Relaxed point defects in Cs2Pd3Se4 (Fmmm)

Each is one defect in a periodic cell, named by the atoms that it adds and removes. Nearby atoms may have rearranged, and its site needn't be the most stable one. Unless it was free, the lattice is the bulk crystal's, which may come from another functional.

One Se vacancy (Cs12Pd18Se23, charge -2), relaxed in r2SCAN:
53
Lattice="0 11.1653 0 -9.8288 0 -7.2699 -9.8288 0 7.2699" pbc="T T T"
Se -9.825 9.555 -5.553
Cs -9.827 5.558 -5.075
Cs -13.094 5.548 -2.257
Cs -6.562 5.549 -2.258
Cs -16.368 0.04 -2.245
Cs -3.287 0.045 -2.246
Cs -9.826 11.118 -2.176
Se -16.345 3.807 -1.681
Se -3.312 3.816 -1.682
Se -13.138 1.864 -1.595
Se -6.515 1.869 -1.597
Se -9.828 3.689 -1.622
Se -9.826 7.414 -1.619
Se -13.141 9.277 -1.58
Se -6.513 9.279 -1.582
Se -16.435 7.472 -1.536
Se -3.217 7.477 -1.534
Pd -18.125 2.74 -0.186
Pd -1.533 2.741 -0.185
Pd -6.522 -0.001 0.023
Pd -14.844 2.772 -0.016
Pd -11.461 2.763 0.025
Pd -8.193 2.764 0.023
Pd -4.81 2.778 -0.015
Pd -16.468 5.566 0.038
Pd -9.826 5.556 0.016
Pd -3.186 5.571 0.041
Pd -11.455 8.355 0.022
Pd -8.196 8.356 0.022
Pd -13.133 11.16 0.026
Pd -14.77 8.361 0.057
Pd -4.884 8.366 0.057
Pd -18.061 8.458 0.083
Pd -1.594 8.462 0.085
Se -13.182 1.88 1.625
Se -6.471 1.881 1.623
Se -16.565 3.608 1.59
Se -3.089 3.614 1.592
Se -13.106 9.287 1.65
Se -6.546 9.293 1.649
Se -9.827 3.705 1.659
Se -16.409 7.439 1.686
Se -9.825 7.411 1.652
Se -3.246 7.445 1.689
Cs -16.413 0.008 2.246
Cs -3.237 0.015 2.245
Cs -13.163 5.539 2.235
Cs -6.489 5.54 2.232
Cs -9.826 11.149 2.231
Cs -9.828 5.591 5.031
Se -9.828 1.779 5.462
Se -9.828 9.339 5.704
Pd -9.828 0.156 7.186

One Se vacancy (Cs12Pd18Se23, charge -1, atomic moments summing to 0.8 μB), relaxed in r2SCAN:
53
Lattice="0 11.1653 0 -9.8288 0 -7.2699 -9.8288 0 7.2699" pbc="T T T"
Se -9.825 9.515 -5.62
Cs -9.827 5.559 -5.077
Cs -16.369 0.026 -2.255
Cs -3.282 0.032 -2.255
Cs -13.106 5.545 -2.26
Cs -6.548 5.55 -2.261
Cs -9.827 11.117 -2.189
Se -16.338 3.778 -1.672
Se -3.315 3.787 -1.675
Se -13.127 1.86 -1.582
Se -6.525 1.869 -1.582
Se -9.828 3.667 -1.588
Se -9.826 7.426 -1.595
Se -16.426 7.463 -1.558
Se -3.226 7.47 -1.56
Se -13.128 9.266 -1.582
Se -6.527 9.272 -1.583
Pd -18.131 2.737 -0.187
Pd -1.523 2.743 -0.189
Pd -14.829 2.765 -0.005
Pd -11.477 2.764 0.035
Pd -8.176 2.769 0.036
Pd -4.824 2.776 -0.006
Pd -16.469 5.559 0.021
Pd -9.826 5.554 0.023
Pd -3.183 5.567 0.02
Pd -11.471 8.348 0.023
Pd -18.043 8.45 0.048
Pd -14.768 8.353 0.044
Pd -8.183 8.352 0.023
Pd -4.883 8.362 0.042
Pd -1.607 8.45 0.047
Pd -13.131 11.146 0.028
Pd -6.522 11.154 0.026
Se -13.168 1.868 1.629
Se -6.482 1.875 1.628
Se -16.56 3.614 1.583
Se -3.091 3.623 1.582
Se -9.828 3.69 1.647
Se -9.825 7.428 1.634
Se -13.11 9.268 1.644
Se -6.542 9.275 1.641
Se -16.423 7.442 1.658
Se -3.229 7.449 1.656
Cs -16.418 0.014 2.231
Cs -3.23 0.022 2.227
Cs -13.18 5.53 2.238
Cs -6.471 5.535 2.238
Cs -9.824 11.14 2.234
Cs -9.827 5.591 5.024
Se -9.827 1.798 5.459
Se -9.825 9.306 5.674
Pd -9.827 0.136 7.151

One Se vacancy (Cs24Pd36Se47, charge +1, atomic moments summing to 0.7 μB), relaxed in r2SCAN:
107
Lattice="0 0 -14.5398 -9.8288 11.1653 -7.2699 9.8288 11.1653 -7.2699" pbc="T T T"
Se 0.002 20.682 -27.455
Cs -3.256 16.771 -24.051
Cs 3.257 16.771 -24.05
Cs 0 22.311 -23.995
Se 0.001 14.861 -23.385
Se 0 18.619 -23.401
Pd -3.297 11.193 -21.791
Pd 3.302 11.194 -21.792
Pd -5.006 13.942 -21.785
Pd 5.01 13.941 -21.785
Pd -1.663 13.971 -21.778
Pd 1.666 13.971 -21.78
Pd 0.001 16.744 -21.786
Pd -1.643 19.536 -21.788
Pd 1.644 19.538 -21.789
Se -3.285 9.311 -20.187
Se 3.29 9.312 -20.188
Se -3.33 13.066 -20.176
Se 3.334 13.067 -20.177
Se 0.002 14.868 -20.175
Se 0.002 18.623 -20.176
Cs 0.002 11.18 -19.552
Cs 3.308 16.742 -19.551
Cs -6.522 11.159 -19.511
Cs 6.527 11.16 -19.512
Cs -3.304 16.741 -19.55
Cs 0.002 5.676 -16.83
Cs -3.268 11.181 -16.764
Cs 3.271 11.18 -16.763
Cs 0.002 16.741 -16.783
Se -3.216 3.692 -16.136
Se 3.222 3.694 -16.138
Se -3.276 7.414 -16.126
Se 3.277 7.415 -16.125
Se -6.537 9.287 -16.128
Se 0.001 9.304 -16.136
Se 6.538 9.286 -16.126
Se -6.543 13.038 -16.137
Se 6.546 13.039 -16.138
Se 0.001 13.057 -16.14
Se -3.276 14.911 -16.136
Se 3.278 14.91 -16.137
Se 0.002 20.56 -16.144
Pd -1.527 2.761 -14.647
Pd 1.536 2.76 -14.647
Pd -3.197 5.535 -14.519
Pd 3.201 5.535 -14.52
Pd -4.901 8.354 -14.518
Pd -1.636 8.366 -14.53
Pd 1.638 8.366 -14.529
Pd 4.904 8.351 -14.516
Pd -6.539 11.165 -14.522
Pd 0 11.183 -14.528
Pd 6.541 11.166 -14.521
Pd -4.909 13.978 -14.528
Pd -1.636 13.984 -14.529
Pd 1.638 13.984 -14.529
Pd 4.912 13.979 -14.528
Pd -3.256 16.79 -14.527
Pd 3.258 16.79 -14.529
Pd -1.616 19.653 -14.532
Pd 1.617 19.651 -14.531
Se -3.089 3.625 -12.907
Se 3.096 3.626 -12.906
Se -3.257 7.419 -12.913
Se 3.257 7.419 -12.912
Se -6.538 9.286 -12.912
Se 0.001 9.303 -12.924
Se 6.54 9.287 -12.911
Se -6.546 13.051 -12.919
Se 0.001 13.06 -12.918
Se 6.549 13.051 -12.919
Se -3.274 14.911 -12.917
Se 3.276 14.912 -12.919
Cs -3.263 11.179 -12.293
Cs 3.267 11.179 -12.293
Cs 0.002 16.807 -12.288
Cs 0.002 5.616 -12.243
Cs -6.496 11.151 -9.564
Cs 6.501 11.151 -9.562
Cs -3.277 5.593 -9.5
Cs 3.279 5.594 -9.498
Cs 0.001 11.184 -9.497
Se 0.001 3.706 -8.883
Se -6.595 7.501 -8.861
Se 0.002 7.48 -8.87
Se 6.599 7.499 -8.861
Se -3.281 9.315 -8.863
Se 3.286 9.316 -8.865
Se -3.32 13.083 -8.845
Se 3.324 13.084 -8.846
Pd -1.64 2.798 -7.264
Pd 1.642 2.798 -7.264
Pd 0.001 5.592 -7.273
Pd -4.935 8.403 -7.258
Pd -1.641 8.394 -7.257
Pd 1.646 8.395 -7.258
Pd 4.939 8.402 -7.259
Se 0.001 3.722 -5.656
Se -6.596 7.51 -5.652
Se 0.003 7.464 -5.658
Se 6.6 7.511 -5.652
Cs 0.002 0.004 -5.07
Cs -3.282 5.603 -5.047
Cs 3.286 5.604 -5.046
Se 0.004 1.895 -1.729
Pd 0.003 0.145 -0.098
